Relaxed structures: R-3m KErS2(10-14) on Pm-3m BaSnO3(100)

1 cell of KErS2(10-14) on 2 of BaSnO3(100), with [1-210] along [010]; the film is strained by +3.6% and −4.1% in the plane and +0.6% along its normal. The learned potential PET-MAD placed the film on the substrate, for up to three pairs of terminations. DFT then relaxed up to 6 Å on each side of the interface, with the rest of the substrate held and the rest of the film rigid, and the same atoms of each slab alone.

The interface (10 Ba, 7 Er, 7 K, 30 O, 14 S and 10 Sn atoms), relaxed in r2SCAN+rVV10:
78
Lattice="4.1233 0 0 0 8.2465 0 0 0 51.84" pbc="T T F"
O 2.059 2.06 6.556
O 2.059 6.183 6.556
Ba 0.001 4.122 6.68
Ba 0.001 8.245 6.68
O 0 2.06 8.616
Sn 2.061 2.059 8.595
O 2.062 4.122 8.616
O 0 6.183 8.616
Sn 2.061 6.183 8.595
O 2.062 8.245 8.616
O 2.061 2.062 10.665
Ba 4.121 4.12 10.694
O 2.061 6.185 10.665
Ba 4.121 8.244 10.694
O 2.062 0 12.729
O 0 2.062 12.729
Sn 2.062 2.062 12.729
O 2.062 4.123 12.729
O 0 6.185 12.729
Sn 2.062 6.185 12.729
Ba 0 0 14.79
O 2.062 2.062 14.79
Ba 0 4.123 14.79
O 2.062 6.185 14.79
O 2.062 0 16.852
O 0 2.062 16.852
Sn 2.062 2.062 16.852
O 2.062 4.123 16.852
O 0 6.185 16.852
Sn 2.062 6.185 16.852
Ba 0 0 18.913
O 2.062 2.062 18.913
Ba 0 4.123 18.913
O 2.062 6.185 18.913
O 2.062 0 20.959
O 0 2.078 20.975
Sn 2.062 2.063 20.971
O 2.062 4.125 20.979
O 0 6.172 20.977
Sn 2.062 6.186 20.973
Ba 0 0.001 23.013
O 2.062 2.042 23.032
Ba 0 4.129 23.017
O 2.062 6.201 23.036
O 2.062 4.111 24.958
Sn 2.062 2.087 25.097
Sn 2.062 6.157 25.103
O 0 6.44 25.117
O 2.062 0.02 25.166
O 0 1.821 25.174
Er 0 8.224 26.819
K 0 4.111 27.317
S 2.062 6.427 27.513
S 2.062 1.811 27.573
S 0.001 8.192 29.904
Er 2.062 1.648 30.303
K 2.062 5.851 30.417
S 0.001 3.493 30.521
S 2.063 1.544 32.99
Er 0 3.397 33.209
K 0 7.52 33.209
S 2.061 5.251 33.43
S 0.001 3.311 35.92
K 2.062 1.04 36.138
Er 2.062 5.164 36.139
S 4.123 7.018 36.36
S 2.063 5.078 38.85
K 0 2.807 39.068
Er 0 6.931 39.068
S 2.061 0.539 39.29
S 0.001 6.893 41.834
Er 2.061 0.442 42.044
K 2.063 4.622 42.046
S 4.122 2.304 42.145
S 2.063 0.521 44.791
Er 4.122 2.396 44.78
S 2.062 4.075 45.184
K 0.003 6.432 45.196

The strained slab of R-3m KErS2(10-14) alone (7 Er, 7 K and 14 S atoms), relaxed in r2SCAN+rVV10:
28
Lattice="4.1233 0 0 0 8.2465 0 0 0 32" pbc="T T F"
K 0.001 3.985 6.987
S 2.063 6.381 7.016
S 2.063 1.635 7.425
Er 0.001 8.037 7.439
S 0.002 8.11 10.024
Er 2.063 1.701 10.14
K 2.064 5.765 10.13
S 0.002 3.47 10.347
S 2.065 1.582 12.856
Er 0.002 3.435 13.074
K 0.002 7.558 13.074
S 2.063 5.289 13.296
S 0.003 3.349 15.785
K 2.064 1.078 16.004
Er 2.064 5.202 16.004
S 0.001 7.056 16.225
S 2.065 5.116 18.715
K 0.002 2.845 18.933
Er 0.002 6.969 18.934
S 2.063 0.577 19.155
S 0.003 6.931 21.7
Er 2.063 0.48 21.909
K 2.065 4.66 21.912
S 0 2.342 22.01
Er 0 2.434 24.646
S 2.065 0.559 24.656
S 2.064 4.113 25.049
K 0.005 6.47 25.061

The interface (10 Ba, 7 Er, 7 K, 30 O, 14 S and 10 Sn atoms), relaxed in r2SCAN+rVV10:
78
Lattice="4.1233 0 0 0 8.2465 0 0 0 53.76" pbc="T T F"
Sn 2.06 2.06 7.34
O 4.122 2.059 7.322
O 2.064 4.122 7.322
Sn 2.06 6.184 7.34
O 4.122 6.182 7.322
O 2.064 8.245 7.322
Ba 4.122 4.12 9.313
Ba 4.122 8.243 9.313
O 2.062 2.061 9.367
O 2.062 6.184 9.367
O 0.001 2.061 11.423
Sn 2.062 2.06 11.428
O 2.064 4.122 11.423
O 0.001 6.184 11.423
Sn 2.062 6.183 11.428
O 2.064 8.245 11.423
Ba 0 0 13.483
O 2.062 2.062 13.483
Ba 0 4.123 13.483
O 2.062 6.185 13.483
O 2.062 0 15.545
O 0 2.062 15.545
Sn 2.062 2.062 15.545
O 2.062 4.123 15.545
O 0 6.185 15.545
Sn 2.062 6.185 15.545
Ba 0 0 17.606
O 2.062 2.062 17.606
Ba 0 4.123 17.606
O 2.062 6.185 17.606
O 2.062 0 19.668
O 0 2.062 19.668
Sn 2.062 2.062 19.668
O 2.062 4.123 19.668
O 0 6.185 19.668
Sn 2.062 6.185 19.668
O 2.062 2.064 21.714
Ba 0 4.141 21.702
O 2.062 6.186 21.748
Ba 0 8.229 21.704
O 0 2.052 23.677
Sn 2.062 2.059 23.758
O 2.062 4.153 23.763
O 2.062 8.223 23.768
O 0 6.194 23.854
Sn 2.062 6.191 23.861
Ba 0 4.044 25.642
Ba 0 0.082 25.687
O 2.062 2.055 25.775
O 2.062 6.213 26.044
Er 2.062 6.159 28.353
K 2.063 2.095 28.58
S 0.001 4.43 28.556
S 0.001 8.005 28.691
S 2.063 6.196 31.174
Er 0.002 7.931 31.447
K 0.002 3.872 31.539
S 2.063 1.513 31.675
S 0.002 7.829 34.155
Er 2.063 1.435 34.373
K 2.063 5.559 34.373
S 0 3.29 34.595
S 2.064 1.349 37.084
Er 0.002 3.203 37.303
K 0.002 7.326 37.303
S 2.062 5.057 37.524
S 0.002 3.116 40.014
K 2.063 0.846 40.233
Er 2.063 4.97 40.233
S 0 6.824 40.454
S 2.063 4.932 42.998
K 0.003 2.661 43.211
Er 0.001 6.727 43.208
S 2.061 0.343 43.309
Er 2.061 0.435 45.945
S 0.002 6.806 45.955
S 0.001 2.113 46.348
K 2.066 4.471 46.36
